Relaxed structures: Mn4GaGe3

One point defect at a time was put into Mn4GaGe3: Mn vacancy (next to 2 Ga, 5 Ge and 6 Mn); Ge-on-Ga antisite; Ge vacancy. The perfect cell has 32 atoms. Its lattice was held, and the atoms relaxed.

A neutral Mn vacancy (next to 2 Ga, 5 Ge and 6 Mn) in Mn4GaGe3 (R3), 32-atom cell, spin-polarized, relaxed in PBEsol:
31
Lattice="-6.5548 3.7844 -2.733 -6.5548 -3.7844 2.733 0 7.5688 2.733" pbc="T T T"
Ge -5.953 2.241 -0.777
Ge -5.508 5.104 -0.794
Ge -8.2 4.066 -0.669
Mn -6.54 0.031 -0.006
Ga -9.84 1.861 0.277
Ga -3.305 1.864 0.281
Ga -6.567 7.549 0.288
Mn -10.58 -0.473 1.139
Mn -4.016 -0.476 1.147
Mn -7.443 2.378 1.142
Mn -0.88 2.427 1.084
Mn -4.895 3.696 1.116
Mn -4.143 8.097 1.083
Mn -11.465 3.701 1.171
Mn -8.231 9.396 1.157
Ge -5.942 -1.578 1.918
Ge -9.069 4.189 1.898
Ge -11.514 5.938 1.94
Ge -4.96 5.92 1.936
Ge -8.747 6.891 1.933
Ge -8.248 0.254 1.951
Ge -5.513 1.316 1.969
Ge -2.642 4.101 1.971
Ge -2.243 6.998 1.978
Mn -9.835 1.941 2.704
Mn -3.312 1.892 2.698
Ga -6.606 3.866 2.9
Mn -7.301 1.44 3.869
Mn -4.137 4.306 3.868
Mn -8.253 5.598 3.921
Mn -6.569 3.786 5.406

A neutral Ge-on-Ga antisite in Mn4GaGe3 (R3), 32-atom cell, spin-polarized, relaxed in PBEsol:
{"group": "R3", "cell": {"a": 13.11, "c": 8.199}, "sites": [["Ga", "9b", 0.1664, 0.8327, 0.6337], ["Ge", "3a", 0, 0, 0.3013], ["Ge", "9b", 0.0503, 0.6956, 0.0962], ["Ge", "9b", 0.0511, 0.1976, 0.093], ["Ge", "9b", 0.137, 0.0215, 0.7612], ["Ge", "9b", 0.1426, 0.4481, 0.0975], ["Mn", "3a", 0, 0, 0.0084], ["Mn", "9b", 0.0058, 0.8808, 0.5247], ["Mn", "9b", 0.0072, 0.3816, 0.5286], ["Mn", "9b", 0.0402, 0.8262, 0.861], ["Mn", "9b", 0.1667, 0.8328, 0.3375], ["Mn", "9b", 0.1749, 0.7129, 0.8641]]}

A neutral Ge vacancy in Mn4GaGe3 (R3), 32-atom cell, spin-polarized, relaxed in PBEsol:
31
Lattice="-6.5548 3.7844 -2.733 -6.5548 -3.7844 2.733 0 7.5688 2.733" pbc="T T T"
Ge -5.998 2.302 -0.763
Ge -5.54 5.077 -0.807
Mn -9.792 5.608 -0.013
Ga -9.811 1.945 0.273
Ga -3.274 1.862 0.294
Ga -6.548 7.581 0.263
Mn -10.566 -0.475 1.142
Mn -3.985 -0.452 1.114
Mn -0.905 2.421 1.115
Mn -11.507 3.709 1.129
Mn -4.957 3.724 1.128
Mn -7.259 5.186 1.079
Mn -4.139 8.119 1.106
Mn -8.226 9.379 1.15
Mn -7.454 2.411 1.175
Ge -5.93 -1.55 1.94
Ge -8.242 0.243 1.94
Ge -5.495 1.326 1.943
Ge -9.193 4.075 1.906
Ge -4.931 5.935 1.943
Ge -2.681 4.096 1.95
Ge -11.499 5.922 1.954
Ge -8.779 6.976 1.958
Ge -2.218 7.04 2.023
Mn -9.851 1.887 2.717
Mn -6.547 7.583 2.693
Ga -6.546 3.792 3.011
Mn -7.316 1.434 3.852
Mn -4.145 4.319 3.883
Mn -8.226 5.589 3.877
Mn -6.532 3.79 5.447
